Relaxed structures from a DFT study of Ge on Ga's site next to interstitial H in GaN (P63mc)

They can include metastable forms and reference structures, such as a clean host or a free molecule. Learned potentials proposed many of the starting structures, and made any amorphous part.

A periodic cell (Ga77GeHN78), relaxed in HSE06:
157
Lattice="11.1438 -2.7574 5.1846 -1.592 -8.2721 10.3692 6.3679 -5.5148 -10.3692" pbc="T T T"
H 6.368 -5.435 -9.69
N 7.989 -6.447 -8.383
Ga 6.367 -7.348 -7.776
N 6.366 -7.358 -5.817
N 9.556 -7.355 -5.812
N 12.731 -7.352 -5.827
N 4.778 -4.593 -5.82
Ga 6.365 -9.196 -5.179
Ga 4.775 -6.437 -5.183
Ga 7.958 -6.439 -5.186
Ga 11.142 -6.434 -5.183
N 6.356 -9.207 -3.216
N 9.551 -9.192 -3.231
N 12.731 -9.192 -3.228
N 15.889 -9.204 -3.198
N 4.775 -6.437 -3.227
N 7.954 -6.44 -3.23
N 11.146 -6.434 -3.229
N 3.184 -3.675 -3.228
N 6.364 -3.678 -3.23
Ga 4.777 -10.15 -2.569
Ga 7.963 -10.11 -2.594
Ga 11.142 -10.11 -2.592
Ga 14.313 -10.12 -2.577
Ga 6.363 -7.363 -2.59
Ga 9.551 -7.353 -2.596
Ga 12.738 -7.355 -2.594
Ga 15.914 -7.359 -2.584
Ga 4.773 -4.598 -2.59
Ga 7.955 -4.601 -2.595
N 6.408 -12.81 -0.695
N 4.778 -10.256 -0.586
N 7.971 -10.098 -0.64
N 11.145 -10.109 -0.637
N 14.324 -10.119 -0.621
N 3.199 -7.388 -0.634
N 6.357 -7.384 -0.634
N 9.551 -7.35 -0.643
N 12.741 -7.356 -0.64
N 4.772 -4.601 -0.636
N 7.952 -4.606 -0.642
N 11.144 -4.597 -0.643
N 3.162 -1.824 -0.63
Ga 14.333 -11.957 0.011
Ga 7.99 -11.927 -0.008
Ga 11.149 -11.948 -0.002
Ga 6.36 -9.229 0.009
Ga 9.558 -9.183 0
Ga 12.737 -9.194 0.005
Ga 4.776 -6.442 0.002
Ga 7.953 -6.446 -0.001
Ga 11.146 -6.438 -0.009
Ga 14.328 -6.432 0.003
Ga 3.179 -3.669 0
Ga 6.365 -3.681 0
Ga 9.546 -3.684 -0.011
Ga 1.538 -0.895 0.017
Ge 4.777 -12.156 0.067
N 7.956 -11.947 1.948
N 11.147 -6.446 1.939
N 9.553 -3.675 1.941
N 9.555 -14.706 1.954
N 14.339 -11.967 1.971
N 4.776 -11.879 1.972
N 11.142 -11.947 1.953
N 3.178 -9.181 1.957
N 6.375 -9.18 1.959
N 9.552 -9.192 1.954
N 12.741 -9.199 1.959
N 1.592 -6.43 1.951
N 4.779 -6.434 1.955
N 7.965 -6.428 1.953
N 3.19 -3.68 1.955
N 6.372 -3.678 1.954
Ga 6.372 -12.875 2.6
Ga 9.55 -12.869 2.59
Ga 12.731 -12.869 2.59
Ga 4.776 -10.061 2.612
Ga 7.961 -10.109 2.595
Ga 11.144 -10.11 2.593
Ga 14.333 -10.122 2.595
Ga 9.554 -7.353 2.59
Ga 12.738 -7.358 2.591
Ga 3.183 -7.344 2.589
Ga 6.376 -7.342 2.593
Ga 1.591 -4.589 2.587
Ga 4.78 -4.596 2.592
Ga 7.968 -4.589 2.599
Ga 11.145 -4.606 2.571
Ga 3.198 -1.847 2.603
Ga 6.367 -1.839 2.586
N 14.291 -15.566 4.488
N 6.362 -12.866 4.548
N 9.548 -12.867 4.545
N 12.724 -12.856 4.544
N 1.594 -10.111 4.543
N 7.958 -10.112 4.548
N 11.143 -10.108 4.546
N 3.19 -7.351 4.542
N 9.549 -7.36 4.543
N 12.747 -7.371 4.545
N 6.377 -7.344 4.548
N 1.593 -4.589 4.543
N 4.783 -4.593 4.547
N 11.146 -4.644 4.503
N 4.777 -10.098 4.56
N 7.984 -4.575 4.553
Ga 12.708 -14.685 5.175
Ga 14.336 -11.989 5.192
Ga 4.775 -11.942 5.188
Ga 7.957 -11.949 5.185
Ga 11.136 -11.942 5.183
Ga 3.18 -9.186 5.19
Ga 6.372 -9.182 5.189
Ga 9.55 -9.191 5.183
Ga 12.747 -9.207 5.182
Ga 11.149 -6.452 5.172
Ga 1.599 -6.428 5.17
Ga 4.782 -6.431 5.183
Ga 7.97 -6.418 5.183
Ga 3.189 -3.679 5.185
Ga 6.381 -3.677 5.185
Ga 9.609 -3.651 5.202
N 12.739 -14.705 7.131
N 7.956 -11.953 7.137
N 11.142 -11.949 7.137
N 3.178 -9.191 7.142
N 6.365 -9.192 7.141
N 9.55 -9.192 7.138
N 1.606 -6.427 7.119
N 4.778 -6.434 7.138
N 7.958 -6.437 7.138
N 11.144 -6.43 7.13
Ga 0.013 -7.344 7.728
Ga 9.551 -12.868 7.774
Ga 12.735 -12.867 7.776
Ga 1.584 -10.107 7.787
Ga 4.77 -10.112 7.775
Ga 7.957 -10.112 7.772
Ga 11.145 -10.109 7.77
Ga 3.188 -7.352 7.772
Ga 6.37 -7.353 7.775
Ga 9.553 -7.349 7.77
N 4.765 -10.114 9.727
N 7.954 -10.114 9.724
N 11.148 -10.11 9.723
N 3.192 -7.353 9.728
N 6.371 -7.351 9.73
N 9.553 -7.353 9.725
Ga 9.551 -9.193 10.347
Ga 11.144 -11.949 10.36
Ga 3.171 -9.193 10.368
Ga 6.357 -9.192 10.354
N 11.145 -11.947 12.312
N 6.355 -9.186 12.303
N 9.553 -9.202 12.297
Ga 7.95 -10.101 12.911

A periodic cell (Ga77GeHN78, charge +1, net moment 1 μB), relaxed in HSE06:
157
Lattice="11.1438 -2.7574 5.1846 -1.592 -8.2721 10.3692 6.3679 -5.5148 -10.3692" pbc="T T T"
N 7.962 -6.431 -8.405
Ga 6.386 -7.365 -7.738
N 6.377 -7.358 -5.795
N 9.558 -7.357 -5.826
N 12.757 -7.345 -5.826
N 4.773 -4.597 -5.801
Ga 6.374 -9.194 -5.18
Ga 4.776 -6.436 -5.176
Ga 7.969 -6.442 -5.172
Ga 11.142 -6.439 -5.189
N 6.357 -9.209 -3.225
N 9.547 -9.195 -3.231
N 12.738 -9.19 -3.222
N 4.772 -6.441 -3.222
N 7.956 -6.448 -3.225
N 11.142 -6.446 -3.236
N 3.178 -3.673 -3.222
N 6.36 -3.681 -3.236
N 15.922 -9.226 -3.135
Ga 4.769 -10.11 -2.587
Ga 7.959 -10.112 -2.589
Ga 11.14 -10.109 -2.592
Ga 14.313 -10.121 -2.553
Ga 6.362 -7.361 -2.591
Ga 9.549 -7.358 -2.59
Ga 12.717 -7.361 -2.552
Ga 15.92 -7.353 -2.567
Ga 4.769 -4.599 -2.593
Ga 7.947 -4.606 -2.619
N 7.942 -4.608 -0.666
N 11.162 -4.608 -0.665
N 6.352 -12.858 -0.635
N 4.775 -10.131 -0.633
N 7.958 -10.112 -0.635
N 11.14 -10.109 -0.636
N 14.319 -10.114 -0.61
N 3.185 -7.366 -0.636
N 6.364 -7.358 -0.636
N 9.55 -7.353 -0.635
N 12.728 -7.359 -0.608
N 4.771 -4.598 -0.638
N 3.171 -1.832 -0.635
Ga 9.551 -3.714 -0.126
Ga 14.326 -11.951 -0.003
Ga 7.964 -11.948 0.003
Ga 11.14 -11.945 -0.005
Ga 3.185 -9.199 0.011
Ga 6.37 -9.189 0.003
Ga 9.55 -9.191 0.002
Ga 12.728 -9.196 0.018
Ga 4.773 -6.436 -0.001
Ga 7.956 -6.439 -0.007
Ga 11.14 -6.437 0.006
Ga 14.326 -6.433 0.009
Ga 3.182 -3.675 -0.001
Ga 6.362 -3.68 -0.015
Ga 1.584 -0.914 0.012
Ga 4.843 -11.91 0.13
N 9.551 -3.671 1.842
N 1.601 -6.431 1.944
N 6.376 -3.672 1.945
N 9.567 -14.709 1.951
N 7.967 -11.952 1.958
N 11.155 -11.961 1.953
N 14.328 -11.962 1.955
N 3.187 -9.195 1.964
N 6.371 -9.185 1.958
N 9.553 -9.192 1.956
N 12.732 -9.193 1.967
N 4.78 -6.43 1.953
N 7.967 -6.419 1.951
N 11.135 -6.418 1.96
N 3.189 -3.675 1.952
N 4.809 -11.931 2.053
Ga 6.391 -12.873 2.633
Ga 9.558 -12.87 2.592
Ga 12.743 -12.867 2.592
Ga 4.784 -10.088 2.632
Ga 7.961 -10.11 2.594
Ga 11.143 -10.114 2.593
Ga 14.326 -10.113 2.596
Ga 9.551 -7.353 2.592
Ga 12.733 -7.35 2.593
Ga 3.188 -7.35 2.589
Ga 6.372 -7.345 2.589
Ga 1.598 -4.597 2.588
Ga 4.777 -4.594 2.589
Ga 7.953 -4.59 2.588
Ga 11.147 -4.59 2.596
Ga 3.19 -1.84 2.59
Ga 6.369 -1.847 2.589
H 14.332 -15.623 4.004
N 9.558 -12.872 4.545
N 12.741 -12.889 4.545
N 7.961 -10.11 4.549
N 11.147 -10.112 4.545
N 12.737 -7.352 4.544
N 3.187 -7.347 4.544
N 6.37 -7.346 4.542
N 9.554 -7.349 4.545
N 1.595 -4.596 4.545
N 4.787 -4.587 4.544
N 7.977 -4.58 4.542
N 11.128 -4.582 4.548
N 6.378 -12.875 4.575
N 1.592 -10.101 4.573
N 4.775 -10.098 4.574
N 14.33 -15.624 5.047
Ga 4.775 -11.949 5.183
Ga 7.968 -11.95 5.186
Ga 11.147 -11.947 5.175
Ga 3.182 -9.18 5.196
Ga 6.371 -9.184 5.184
Ga 9.555 -9.189 5.175
Ga 12.741 -9.192 5.177
Ga 1.597 -6.432 5.178
Ga 4.776 -6.427 5.177
Ga 7.959 -6.432 5.174
Ga 11.15 -6.436 5.18
Ga 3.188 -3.678 5.184
Ga 6.375 -3.672 5.193
Ga 12.671 -14.669 5.31
Ga 9.552 -3.752 5.311
N 7.963 -11.955 7.141
N 11.152 -11.95 7.126
N 3.171 -9.184 7.144
N 6.362 -9.188 7.139
N 9.557 -9.185 7.132
N 1.574 -6.436 7.137
N 4.764 -6.429 7.131
N 7.956 -6.426 7.125
N 11.155 -6.43 7.132
N 12.706 -14.69 7.234
Ga 4.76 -10.116 7.75
Ga 7.961 -10.109 7.737
Ga 11.157 -10.112 7.747
Ga 6.362 -7.339 7.749
Ga 9.554 -7.336 7.748
Ga 9.566 -12.878 7.751
Ga 12.735 -12.849 7.815
Ga 1.586 -10.109 7.78
Ga -0.002 -7.358 7.78
Ga 3.178 -7.349 7.776
N 4.753 -10.12 9.702
N 7.959 -10.11 9.707
N 11.162 -10.117 9.701
N 3.182 -7.352 9.73
N 6.365 -7.333 9.702
N 9.553 -7.331 9.702
Ga 6.333 -9.174 10.244
Ga 9.583 -9.172 10.246
Ga 11.142 -11.945 10.367
Ga 3.175 -9.191 10.363
N 6.371 -9.195 12.211
N 9.546 -9.194 12.214
N 11.13 -11.941 12.325
Ge 7.958 -10.111 12.596

A periodic cell (Ga77GeHN78, charge +2), relaxed in HSE06:
157
Lattice="11.1438 -2.7574 5.1846 -1.592 -8.2721 10.3692 6.3679 -5.5148 -10.3692" pbc="T T T"
N 7.969 -6.428 -8.399
Ga 6.372 -7.351 -7.776
N 6.36 -7.36 -5.828
N 9.555 -7.363 -5.832
N 12.747 -7.36 -5.826
N 4.768 -4.598 -5.826
Ga 6.369 -9.196 -5.188
Ga 7.957 -6.455 -5.209
Ga 11.141 -6.452 -5.205
Ga 4.774 -6.436 -5.185
N 7.951 -6.472 -3.257
N 11.151 -6.469 -3.255
N 6.334 -3.665 -3.253
N 6.359 -9.212 -3.232
N 9.547 -9.199 -3.231
N 12.734 -9.199 -3.22
N 15.92 -9.185 -3.232
N 4.775 -6.436 -3.232
N 3.171 -3.673 -3.232
Ga 7.866 -4.652 -2.69
Ga 4.771 -10.085 -2.58
Ga 7.959 -10.115 -2.588
Ga 11.137 -10.112 -2.586
Ga 14.328 -10.113 -2.587
Ga 6.355 -7.371 -2.595
Ga 9.55 -7.367 -2.599
Ga 12.744 -7.37 -2.586
Ga 15.92 -7.353 -2.585
Ga 4.754 -4.599 -2.596
N 7.921 -4.62 -0.7
N 11.182 -4.619 -0.698
N 6.367 -12.868 -0.63
N 4.779 -10.11 -0.635
N 7.961 -10.112 -0.635
N 11.143 -10.113 -0.633
N 14.328 -10.114 -0.637
N 3.186 -7.352 -0.642
N 6.37 -7.354 -0.64
N 9.552 -7.352 -0.644
N 12.733 -7.353 -0.637
N 4.776 -4.594 -0.642
N 3.187 -1.835 -0.636
Ga 4.807 -11.928 0.026
Ga 7.967 -11.945 0.008
Ga 11.139 -11.95 0
Ga 14.327 -11.947 -0.002
Ga 3.189 -9.182 0.004
Ga 6.377 -9.188 0.005
Ga 9.552 -9.194 0.001
Ga 12.736 -9.194 -0.003
Ga 4.776 -6.433 -0.004
Ga 7.962 -6.445 -0.008
Ga 11.14 -6.445 -0.005
Ga 14.323 -6.434 0
Ga 3.183 -3.677 -0.003
Ga 6.359 -3.676 -0.009
Ga 1.608 -0.916 0.026
H 9.555 -3.569 1.208
N 12.733 -9.189 1.949
N 4.779 -6.432 1.95
N 7.967 -6.414 1.947
N 11.133 -6.414 1.95
N 3.186 -3.676 1.949
N 6.374 -3.679 1.947
N 9.574 -14.706 1.958
N 4.778 -11.95 1.962
N 11.146 -11.961 1.958
N 7.964 -11.949 1.964
N 14.328 -11.949 1.954
N 3.192 -9.188 1.951
N 6.377 -9.189 1.958
N 9.551 -9.186 1.958
N 1.596 -6.431 1.953
N 9.552 -3.6 2.214
Ga 6.375 -12.865 2.607
Ga 9.551 -12.867 2.602
Ga 12.74 -12.84 2.597
Ga 4.78 -10.102 2.59
Ga 7.964 -10.111 2.601
Ga 11.146 -10.107 2.583
Ga 14.325 -10.102 2.591
Ga 6.366 -7.351 2.587
Ga 12.731 -7.356 2.591
Ga 3.188 -7.349 2.592
Ga 9.55 -7.349 2.594
Ga 1.596 -4.595 2.594
Ga 4.765 -4.6 2.59
Ga 6.36 -1.856 2.602
Ga 3.192 -1.844 2.588
Ga 7.89 -4.628 2.656
Ga 11.213 -4.627 2.658
N 14.331 -15.605 4.526
N 12.744 -12.869 4.54
N 1.59 -10.109 4.546
N 4.77 -10.106 4.538
N 11.152 -10.105 4.534
N 3.181 -7.351 4.546
N 6.369 -7.344 4.54
N 9.553 -7.342 4.544
N 12.734 -7.35 4.543
N 1.59 -4.599 4.547
N 4.778 -4.594 4.543
N 6.369 -12.866 4.571
N 9.552 -12.868 4.568
N 7.961 -10.113 4.569
N 7.954 -4.598 4.579
N 11.156 -4.595 4.582
Ga 12.71 -14.686 5.205
Ga 4.758 -11.94 5.164
Ga 7.959 -11.95 5.194
Ga 11.156 -11.935 5.164
Ga 3.181 -9.186 5.183
Ga 6.353 -9.181 5.162
Ga 9.567 -9.181 5.162
Ga 12.742 -9.188 5.182
Ga 1.593 -6.432 5.183
Ga 4.773 -6.432 5.184
Ga 7.958 -6.447 5.203
Ga 11.148 -6.445 5.202
Ga 3.182 -3.684 5.184
Ga 6.356 -3.681 5.206
Ga 9.553 -3.698 5.204
N 12.738 -14.707 7.139
N 11.177 -11.938 7.115
N 3.179 -9.188 7.139
N 6.343 -9.172 7.118
N 9.576 -9.173 7.118
N 1.57 -6.438 7.139
N 4.766 -6.431 7.14
N 11.147 -6.431 7.148
N 7.959 -11.955 7.236
N 7.959 -6.439 7.152
Ga 9.643 -12.922 7.682
Ga 7.96 -10.017 7.678
Ga 12.758 -12.865 7.779
Ga 1.6 -10.113 7.779
Ga 4.766 -10.105 7.77
Ga 11.155 -10.105 7.771
Ga 0.013 -7.368 7.796
Ga 3.177 -7.351 7.777
Ga 6.354 -7.338 7.781
Ga 9.56 -7.341 7.784
Ga 7.958 -11.968 9.598
N 4.784 -10.111 9.734
N 7.96 -10.086 9.676
N 11.135 -10.113 9.734
N 3.182 -7.354 9.732
N 6.367 -7.363 9.743
N 9.548 -7.366 9.743
Ga 6.368 -9.198 10.346
Ga 9.552 -9.2 10.349
Ga 11.15 -11.946 10.365
Ga 3.185 -9.187 10.369
N 11.136 -11.949 12.321
N 6.432 -9.226 12.346
N 9.489 -9.227 12.35
Ge 7.961 -10.039 13.038

A periodic cell (Ga77GeHN78, charge +1, net moment 1 μB), relaxed in HSE06:
157
Lattice="11.1438 -2.7574 5.1846 -1.592 -8.2721 10.3692 6.3679 -5.5148 -10.3692" pbc="T T T"
N 7.969 -6.428 -8.399
Ga 6.372 -7.351 -7.777
N 6.36 -7.36 -5.828
N 9.554 -7.363 -5.833
N 12.746 -7.36 -5.826
N 4.767 -4.599 -5.827
Ga 6.369 -9.196 -5.188
Ga 7.957 -6.454 -5.21
Ga 11.141 -6.451 -5.205
Ga 4.774 -6.436 -5.186
N 7.952 -6.471 -3.258
N 11.151 -6.468 -3.256
N 6.335 -3.665 -3.255
N 6.36 -9.21 -3.233
N 9.547 -9.199 -3.232
N 12.735 -9.199 -3.22
N 15.92 -9.185 -3.231
N 4.775 -6.435 -3.233
N 3.172 -3.673 -3.232
Ga 7.87 -4.649 -2.69
Ga 4.772 -10.086 -2.58
Ga 7.959 -10.114 -2.589
Ga 11.137 -10.112 -2.586
Ga 14.328 -10.113 -2.588
Ga 6.356 -7.37 -2.595
Ga 9.55 -7.365 -2.6
Ga 12.743 -7.369 -2.586
Ga 15.92 -7.353 -2.586
Ga 4.755 -4.598 -2.596
N 7.918 -4.621 -0.702
N 11.184 -4.62 -0.699
N 6.367 -12.868 -0.63
N 4.779 -10.11 -0.635
N 7.96 -10.112 -0.636
N 11.142 -10.113 -0.633
N 14.328 -10.114 -0.637
N 3.186 -7.352 -0.642
N 6.369 -7.355 -0.641
N 9.551 -7.352 -0.645
N 12.733 -7.354 -0.637
N 4.775 -4.594 -0.643
N 3.186 -1.835 -0.636
Ga 4.807 -11.929 0.026
Ga 7.967 -11.946 0.007
Ga 11.139 -11.95 -0.001
Ga 14.327 -11.948 -0.002
Ga 3.188 -9.183 0.003
Ga 6.376 -9.188 0.004
Ga 9.552 -9.194 0
Ga 12.736 -9.194 -0.003
Ga 4.776 -6.433 -0.004
Ga 7.962 -6.444 -0.008
Ga 11.14 -6.444 -0.005
Ga 14.323 -6.434 -0.001
Ga 3.182 -3.677 -0.003
Ga 6.359 -3.676 -0.009
Ga 1.607 -0.916 0.026
H 9.556 -3.571 1.212
N 12.734 -9.188 1.949
N 4.779 -6.432 1.949
N 7.967 -6.414 1.947
N 11.134 -6.414 1.95
N 3.185 -3.676 1.949
N 6.374 -3.679 1.947
N 9.573 -14.705 1.956
N 11.147 -11.959 1.957
N 4.778 -11.949 1.962
N 7.964 -11.948 1.963
N 14.328 -11.948 1.953
N 3.192 -9.187 1.951
N 6.377 -9.189 1.957
N 9.552 -9.185 1.956
N 1.597 -6.431 1.952
N 9.552 -3.601 2.22
Ga 6.376 -12.864 2.606
Ga 9.551 -12.867 2.601
Ga 12.74 -12.84 2.597
Ga 4.78 -10.102 2.589
Ga 7.964 -10.11 2.599
Ga 11.146 -10.106 2.582
Ga 14.325 -10.102 2.59
Ga 6.366 -7.351 2.587
Ga 12.732 -7.355 2.59
Ga 3.188 -7.349 2.591
Ga 9.551 -7.348 2.593
Ga 1.596 -4.595 2.594
Ga 4.765 -4.599 2.59
Ga 6.36 -1.855 2.601
Ga 3.192 -1.843 2.588
Ga 7.89 -4.627 2.655
Ga 11.214 -4.627 2.659
N 14.33 -15.605 4.53
N 12.743 -12.869 4.539
N 1.59 -10.109 4.546
N 4.769 -10.106 4.537
N 11.151 -10.105 4.533
N 3.181 -7.351 4.546
N 12.734 -7.351 4.543
N 6.368 -7.345 4.539
N 9.552 -7.342 4.543
N 1.59 -4.599 4.546
N 4.777 -4.594 4.543
N 6.369 -12.867 4.569
N 9.552 -12.868 4.566
N 7.961 -10.113 4.566
N 7.953 -4.599 4.58
N 11.155 -4.596 4.583
Ga 12.709 -14.686 5.205
Ga 4.758 -11.941 5.162
Ga 7.959 -11.95 5.193
Ga 11.156 -11.935 5.163
Ga 3.182 -9.186 5.183
Ga 6.354 -9.181 5.161
Ga 9.567 -9.182 5.161
Ga 12.742 -9.188 5.182
Ga 1.593 -6.432 5.182
Ga 4.773 -6.432 5.183
Ga 7.957 -6.447 5.202
Ga 11.148 -6.445 5.201
Ga 3.182 -3.684 5.184
Ga 6.356 -3.681 5.206
Ga 9.552 -3.697 5.205
N 12.738 -14.706 7.139
N 11.177 -11.938 7.113
N 3.18 -9.187 7.138
N 6.344 -9.171 7.116
N 9.577 -9.173 7.116
N 1.572 -6.437 7.138
N 4.767 -6.43 7.139
N 11.147 -6.431 7.148
N 7.96 -11.954 7.229
N 7.96 -6.439 7.151
Ga 9.64 -12.919 7.682
Ga 7.96 -10.019 7.677
Ga 12.757 -12.864 7.779
Ga 1.601 -10.113 7.778
Ga 4.768 -10.106 7.769
Ga 11.155 -10.105 7.77
Ga 0.013 -7.367 7.795
Ga 3.178 -7.351 7.776
Ga 6.355 -7.339 7.78
Ga 9.56 -7.342 7.783
Ga 7.958 -11.968 9.616
N 4.783 -10.112 9.732
N 7.96 -10.083 9.673
N 11.136 -10.113 9.733
N 3.182 -7.354 9.731
N 6.366 -7.362 9.741
N 9.549 -7.365 9.742
Ga 6.368 -9.198 10.345
Ga 9.552 -9.199 10.349
Ga 11.15 -11.946 10.364
Ga 3.185 -9.188 10.368
N 11.138 -11.949 12.321
N 6.431 -9.224 12.345
N 9.492 -9.225 12.349
Ge 7.961 -10.036 13.039

A periodic cell (Ga77GeHN78, charge +2), relaxed in HSE06:
157
Lattice="11.1438 -2.7574 5.1846 -1.592 -8.2721 10.3692 6.3679 -5.5148 -10.3692" pbc="T T T"
N 7.965 -6.428 -8.403
Ga 6.38 -7.352 -7.756
N 9.556 -7.356 -5.821
N 12.747 -7.351 -5.822
N 6.374 -7.345 -5.809
N 4.777 -4.596 -5.807
Ga 6.389 -9.17 -5.177
Ga 9.556 -9.191 -5.18
Ga 4.778 -6.432 -5.174
Ga 7.968 -6.438 -5.177
Ga 11.14 -6.441 -5.183
N 6.355 -9.211 -3.224
N 9.545 -9.195 -3.226
N 12.735 -9.192 -3.222
N 15.923 -9.2 -3.19
N 4.773 -6.441 -3.222
N 7.956 -6.45 -3.226
N 11.144 -6.447 -3.231
N 3.178 -3.675 -3.223
N 6.357 -3.683 -3.23
Ga 4.763 -10.093 -2.571
Ga 7.958 -10.112 -2.581
Ga 11.137 -10.105 -2.587
Ga 14.322 -10.105 -2.571
Ga 6.361 -7.362 -2.585
Ga 9.55 -7.36 -2.586
Ga 12.731 -7.361 -2.571
Ga 15.922 -7.353 -2.567
Ga 4.765 -4.603 -2.588
Ga 7.933 -4.618 -2.613
N 7.925 -4.625 -0.658
N 11.177 -4.625 -0.658
N 6.361 -12.863 -0.63
N 4.775 -10.122 -0.63
N 7.958 -10.111 -0.628
N 11.139 -10.1 -0.631
N 14.327 -10.108 -0.623
N 3.184 -7.363 -0.633
N 6.359 -7.365 -0.632
N 9.55 -7.352 -0.629
N 12.74 -7.361 -0.622
N 4.768 -4.601 -0.634
N 3.167 -1.836 -0.634
Ga 9.551 -3.831 -0.12
Ga 7.962 -11.944 0.014
Ga 11.123 -11.923 0.008
Ga 14.328 -11.933 0.004
Ga 3.186 -9.193 0.017
Ga 6.37 -9.194 0.014
Ga 9.547 -9.19 0.011
Ga 12.734 -9.195 0.014
Ga 7.946 -6.464 0.007
Ga 11.152 -6.463 0.01
Ga 4.772 -6.439 0.006
Ga 14.33 -6.436 0.01
Ga 3.179 -3.678 0.004
Ga 6.349 -3.687 -0.003
Ga 1.586 -0.916 0.018
Ga 4.824 -11.921 0.076
N 6.373 -3.674 1.95
N 9.55 -3.664 1.896
N 9.569 -14.707 1.96
N 11.153 -11.961 1.964
N 14.327 -11.957 1.955
N 4.789 -11.942 2.005
N 7.965 -11.949 1.968
N 3.19 -9.194 1.966
N 6.373 -9.189 1.969
N 9.552 -9.192 1.968
N 12.731 -9.193 1.966
N 1.603 -6.429 1.95
N 4.783 -6.433 1.959
N 7.967 -6.42 1.963
N 11.134 -6.419 1.963
N 3.188 -3.674 1.956
Ga 6.382 -12.868 2.623
Ga 9.553 -12.868 2.606
Ga 12.748 -12.849 2.609
Ga 4.783 -10.099 2.622
Ga 7.962 -10.11 2.609
Ga 11.143 -10.11 2.604
Ga 14.325 -10.105 2.6
Ga 3.192 -7.351 2.594
Ga 6.37 -7.351 2.602
Ga 9.552 -7.355 2.605
Ga 12.733 -7.352 2.598
Ga 1.598 -4.593 2.594
Ga 4.77 -4.598 2.596
Ga 7.936 -4.594 2.606
Ga 11.163 -4.595 2.61
Ga 6.357 -1.859 2.607
Ga 3.188 -1.84 2.598
H 14.344 -15.619 3.77
N 12.741 -12.878 4.549
N 3.194 -7.351 4.548
N 12.736 -7.353 4.548
N 4.783 -4.59 4.548
N 7.967 -4.587 4.547
N 11.135 -4.588 4.55
N 6.378 -12.867 4.575
N 9.553 -12.869 4.563
N 1.597 -10.11 4.56
N 4.781 -10.104 4.575
N 7.962 -10.11 4.576
N 11.144 -10.11 4.561
N 6.372 -7.353 4.56
N 9.555 -7.353 4.562
N 1.594 -4.595 4.55
N 14.332 -15.624 4.776
Ga 12.691 -14.681 5.25
Ga 4.774 -11.951 5.188
Ga 7.965 -11.95 5.199
Ga 11.147 -11.948 5.183
Ga 3.184 -9.185 5.191
Ga 6.37 -9.188 5.197
Ga 9.556 -9.19 5.193
Ga 12.743 -9.189 5.183
Ga 1.623 -6.428 5.188
Ga 4.778 -6.427 5.184
Ga 7.96 -6.433 5.182
Ga 11.153 -6.437 5.186
Ga 6.367 -3.676 5.198
Ga 9.551 -3.729 5.25
N 11.155 -11.955 7.135
N 3.171 -9.184 7.142
N 1.571 -6.436 7.143
N 4.762 -6.428 7.137
N 7.958 -6.422 7.134
N 11.154 -6.426 7.137
N 12.729 -14.705 7.179
N 7.961 -11.949 7.188
N 6.368 -9.191 7.187
N 9.552 -9.191 7.183
Ga 7.961 -10.11 7.731
Ga 9.579 -12.889 7.755
Ga 12.746 -12.866 7.797
Ga 1.589 -10.114 7.782
Ga 4.745 -10.123 7.755
Ga 11.175 -10.121 7.753
Ga 0.009 -7.371 7.797
Ga 3.177 -7.349 7.783
Ga 6.361 -7.32 7.755
Ga 9.557 -7.32 7.754
N 4.731 -10.125 9.71
N 11.185 -10.125 9.709
N 3.181 -7.351 9.738
N 6.358 -7.309 9.712
N 9.56 -7.31 9.71
N 7.959 -10.11 9.989
Ga 6.232 -9.115 10.25
Ga 9.685 -9.114 10.251
Ga 11.158 -11.956 10.372
Ga 3.15 -9.186 10.375
Ge 7.958 -10.111 12.054
N 11.134 -11.944 12.323
N 6.378 -9.198 12.266
N 9.538 -9.199 12.268
